Relaxed surfaces of PrInO3 (P63cm)

Miller indices refer to the conventional cell with roughly a = 6.5 Å, c = 12.4 Å. A slab's termination, or an adsorbate's site, needn't be the most stable one. Unless it was free, the lattice is the bulk crystal's, which may come from another functional.

A (11-20) slab (24 In, 72 O and 24 Pr atoms), relaxed in r2SCAN:
120
Lattice="11.3249 0 0 0 12.4801 0 0 0 27.8787" pbc="T T F"
O 0 1.456 7.814
O 3.652 5.304 7.948
O 7.673 5.304 7.948
O 3.882 1.321 7.994
O 7.442 1.321 7.994
O 0 5.432 8.086
In 3.771 3.317 8.216
In 7.554 3.317 8.216
In 0 3.442 8.21
Pr 5.662 0.013 9.037
Pr 1.92 6.65 9.05
Pr 9.405 6.65 9.05
Pr 1.855 0.534 9.056
Pr 9.47 0.534 9.056
Pr 5.662 6.082 9.094
O 1.882 3.093 9.224
O 9.443 3.093 9.224
O 5.662 3.59 9.236
O 1.894 9.134 9.197
O 9.431 9.134 9.197
O 5.662 10.078 9.229
O 0 11.674 9.891
O 3.992 7.464 10.018
O 7.333 7.464 10.018
In 0 9.539 10.04
In 3.773 9.6 10.05
In 7.552 9.6 10.05
O 3.559 11.724 10.139
O 7.766 11.724 10.139
O 0 7.388 10.263
O 5.662 1.219 11.049
O 2.053 5.441 11.12
O 9.271 5.441 11.12
O 1.727 1.263 11.292
O 9.597 1.263 11.292
In 1.895 3.364 11.346
In 9.43 3.364 11.346
In 5.662 3.312 11.363
O 5.662 5.399 11.393
Pr 3.76 0.36 12.293
Pr 7.565 0.36 12.293
Pr 0 6.223 12.294
Pr 3.786 6.709 12.292
Pr 7.538 6.709 12.292
O 3.774 9.337 12.269
O 7.551 9.337 12.269
O 0 9.864 12.257
Pr 0 12.383 12.285
O 3.772 3.037 12.365
O 7.553 3.037 12.365
O 0 3.689 12.358
O 5.662 11.656 13.212
O 1.756 7.49 13.316
O 9.569 7.49 13.316
In 1.885 9.569 13.328
In 5.662 9.594 13.327
In 9.439 9.569 13.328
O 2.012 11.637 13.488
O 9.313 11.637 13.488
O 5.662 7.52 13.586
O 0 1.28 14.293
O 3.651 5.397 14.391
O 7.674 5.397 14.391
O 3.907 1.25 14.563
O 7.418 1.25 14.563
In 3.777 3.329 14.551
In 7.548 3.329 14.551
In 0 3.354 14.551
O 0 5.416 14.667
O 1.89 9.277 15.514
O 9.435 9.277 15.514
O 5.662 9.929 15.52
Pr 1.876 0.469 15.586
Pr 9.449 0.469 15.586
O 1.888 3.097 15.609
O 9.436 3.097 15.609
O 5.662 3.624 15.622
Pr 5.662 6.143 15.594
Pr 1.903 6.6 15.586
Pr 9.422 6.6 15.586
Pr 5.662 12.463 15.585
In 0 9.552 16.516
In 3.768 9.604 16.532
In 7.557 9.604 16.532
O 0 11.639 16.486
O 3.935 7.503 16.586
O 7.39 7.503 16.586
O 0 7.459 16.829
O 3.609 11.681 16.759
O 7.716 11.681 16.759
O 5.662 1.148 17.616
O 2.103 5.484 17.739
O 9.222 5.484 17.739
In 5.662 3.299 17.839
In 1.889 3.36 17.829
In 9.436 3.36 17.829
O 1.671 1.224 17.861
O 9.654 1.224 17.861
O 5.662 5.434 17.987
O 0 3.838 18.65
O 0 9.83 18.642
O 3.768 2.894 18.682
O 7.557 2.894 18.682
O 3.781 9.333 18.654
O 7.544 9.333 18.654
Pr 3.743 0.41 18.829
Pr 7.582 0.41 18.829
Pr 0 6.253 18.842
Pr 3.807 6.774 18.823
Pr 7.518 6.774 18.823
Pr 0 12.322 18.784
In 1.891 9.557 19.663
In 9.434 9.557 19.663
In 5.662 9.682 19.669
O 5.662 11.672 19.793
O 1.78 7.561 19.885
O 9.545 7.561 19.885
O 2.011 11.544 19.931
O 9.314 11.544 19.931
O 5.662 7.696 20.064

A (21-30) slab (30 In, 90 O and 30 Pr atoms), relaxed in r2SCAN with the first 61 atoms held:
150
Lattice="12.4801 0 0 0 17.299 0 0 0 27.1911" pbc="T T F"
Pr 0.424 4.943 11.51
O 3.072 4.943 11.51
Pr 6.664 4.943 11.51
O 9.312 4.943 11.51
In 9.583 10.707 11.512
O 5.411 16.32 11.456
In 3.343 16.473 11.509
O 11.651 10.584 11.618
O 1.265 16.632 11.564
O 11.651 6.971 12.062
O 1.265 12.737 12.06
O 3.65 1.236 12.223
Pr 6.184 1.236 12.223
O 9.89 1.236 12.223
Pr 12.424 1.236 12.223
In 9.583 7.001 12.22
In 3.343 12.769 12.226
O 7.505 7.033 12.386
O 5.411 12.799 12.385
O 5.411 9.186 12.829
O 7.505 3.138 12.882
In 9.583 3.298 12.938
In 3.343 9.064 12.935
Pr 0.424 14.828 12.937
O 3.072 14.828 12.937
Pr 6.664 14.828 12.937
O 9.312 14.828 12.937
O 11.651 3.451 12.991
O 1.265 8.936 13.045
O 7.505 17.012 13.541
O 5.411 5.199 13.596
In 3.343 5.352 13.649
O 1.265 5.511 13.704
Pr 0.424 11.121 13.65
O 3.072 11.121 13.65
Pr 6.664 11.121 13.65
O 9.312 11.121 13.65
In 9.583 16.885 13.652
O 11.651 16.763 13.758
O 1.265 1.616 14.201
O 11.651 13.149 14.202
In 3.343 1.648 14.366
O 3.65 7.414 14.363
Pr 6.184 7.414 14.363
O 9.89 7.414 14.363
Pr 12.424 7.414 14.363
In 9.583 13.18 14.361
O 5.411 1.679 14.525
O 7.505 13.212 14.526
O 7.505 9.317 15.023
O 5.411 15.364 14.969
Pr 0.424 3.707 15.077
O 3.072 3.707 15.077
Pr 6.664 3.707 15.077
O 9.312 3.707 15.077
In 9.583 9.476 15.078
O 11.651 9.629 15.131
In 3.343 15.242 15.075
O 1.265 15.114 15.185
O 7.505 5.892 15.682
O 5.411 11.377 15.736
O 1.379 0.389 7.779
O 5.41 0.494 8.069
In 3.393 0.554 8.163
O 5.313 14.133 8.598
O 1.316 13.892 8.704
O 9.182 2.28 8.781
Pr 0.514 2.415 8.769
Pr 6.752 2.433 8.769
O 2.97 2.499 8.813
In 3.318 14.057 8.827
O 7.604 4.573 9.27
O 5.296 10.158 9.393
O 1.279 10.435 9.396
Pr 6.622 16.024 9.393
Pr 0.533 16.077 9.366
O 3.078 16.108 9.446
In 9.603 4.212 9.504
O 11.619 4.222 9.456
In 3.293 10.344 9.562
O 9.139 16.048 9.556
O 11.733 0.785 9.875
O 1.38 6.612 9.983
In 9.581 0.706 10.088
Pr 6.113 12.356 10.122
Pr 12.45 12.369 10.102
O 7.397 0.831 10.245
O 3.621 12.391 10.168
In 3.372 6.665 10.287
O 10.028 12.398 10.288
O 5.355 6.71 10.356
O 5.46 2.996 10.651
O 7.433 14.202 10.73
In 3.366 2.912 10.821
Pr 0.458 8.644 10.83
Pr 6.681 8.675 10.808
In 9.587 14.389 10.783
O 11.727 14.626 10.786
O 1.244 2.76 10.932
O 3.008 8.712 10.896
O 9.184 8.694 10.988
O 7.446 10.89 11.378
O 9.242 0.08 15.729
In 9.604 5.75 15.701
O 3.062 0.016 15.751
In 3.313 11.566 15.812
O 1.185 11.759 15.847
O 11.675 5.643 15.929
Pr 0.45 17.266 15.874
Pr 6.596 17.269 15.886
O 11.678 2.01 16.337
O 3.748 13.572 16.327
O 1.127 7.825 16.353
O 9.877 13.568 16.404
In 9.565 2.05 16.475
In 3.286 7.874 16.517
Pr 6.189 13.581 16.484
Pr 12.356 13.599 16.463
O 7.444 2.129 16.717
O 5.428 7.867 16.721
O 2.895 9.879 17.029
In 9.537 15.64 16.97
O 5.478 4.348 17.131
O 9.292 9.87 17.122
O 7.562 15.445 17.145
In 3.317 4.261 17.196
Pr 0.401 9.921 17.189
Pr 6.708 9.872 17.181
O 11.521 15.784 17.161
O 1.166 3.958 17.351
O 2.863 6.207 17.745
In 9.536 11.917 17.733
In 3.334 0.757 17.781
O 9.329 6.155 17.789
O 5.331 0.42 17.889
Pr 0.373 6.18 17.933
Pr 6.79 6.227 17.902
O 7.525 12.04 17.854
O 11.537 11.839 17.962
O 1.332 0.682 18.052
In 9.65 8.197 18.438
O 9.955 2.463 18.48
Pr 12.366 2.491 18.527
Pr 6.125 2.604 18.544
O 3.746 2.689 18.497
O 11.643 8.236 18.523
O 7.651 8.286 18.767
In 9.582 4.427 19.091
O 7.552 4.395 19.329
O 11.586 4.662 19.371

A (10-10) slab (12 In, 36 O and 12 Pr atoms), relaxed in r2SCAN:
60
Lattice="6.5384 0 0 0 12.4801 0 0 0 25.2826" pbc="T T F"
O 1.926 5.301 7.846
O 4.613 11.541 7.846
Pr 6.473 0.506 8.035
O 2.223 1.305 7.987
Pr 0.066 6.746 8.035
O 4.315 7.545 7.987
O 6.425 2.932 8.06
O 0.114 9.172 8.06
In 1.95 3.308 8.16
In 4.589 9.548 8.16
O 5.63 5.475 9.743
Pr 3.284 6.213 9.691
O 0.908 11.715 9.743
Pr 3.254 12.453 9.691
In 5.405 3.362 9.824
In 1.134 9.602 9.824
O 5.26 1.23 9.851
O 3.276 3.67 9.878
O 1.278 7.47 9.851
O 3.263 9.91 9.878
O 2.254 1.28 11.53
O 4.284 7.52 11.53
Pr 6.531 0.418 11.736
O 6.513 3.098 11.682
In 2.162 3.36 11.728
Pr 0.007 6.658 11.736
O 0.026 9.338 11.682
In 4.376 9.6 11.728
O 2.103 5.424 11.828
O 4.435 11.664 11.828
Pr 3.262 0.418 13.547
O 5.372 5.424 13.454
Pr 3.276 6.658 13.547
O 1.166 11.664 13.454
O 3.243 3.098 13.601
In 5.431 3.36 13.555
O 3.295 9.338 13.601
In 1.107 9.6 13.555
O 5.523 1.28 13.752
O 1.015 7.52 13.752
O 1.991 1.23 15.432
O 0.006 3.67 15.405
O 4.548 7.47 15.432
O 6.532 9.91 15.405
In 2.136 3.362 15.459
O 2.361 5.475 15.54
In 4.403 9.602 15.459
O 4.177 11.715 15.54
Pr 0.015 6.213 15.591
Pr 6.523 12.453 15.591
In 5.219 3.308 17.123
In 1.319 9.548 17.123
Pr 3.204 0.506 17.248
O 3.155 2.932 17.223
Pr 3.335 6.746 17.248
O 3.383 9.172 17.223
O 5.493 1.305 17.296
O 1.046 7.545 17.296
O 5.195 5.301 17.437
O 1.344 11.541 17.437
